Relaxed crystal structures

LaMg2Ge2 (P4/mmm), relaxed in r2SCAN:
{"group": "P4/mmm", "cell": {"a": 4.349, "c": 5.933}, "sites": [["La", "1a", 0, 0, 0], ["Mg", "2e", 0, 0.5, 0.5], ["Ge", "2h", 0.5, 0.5, 0.2052]]}
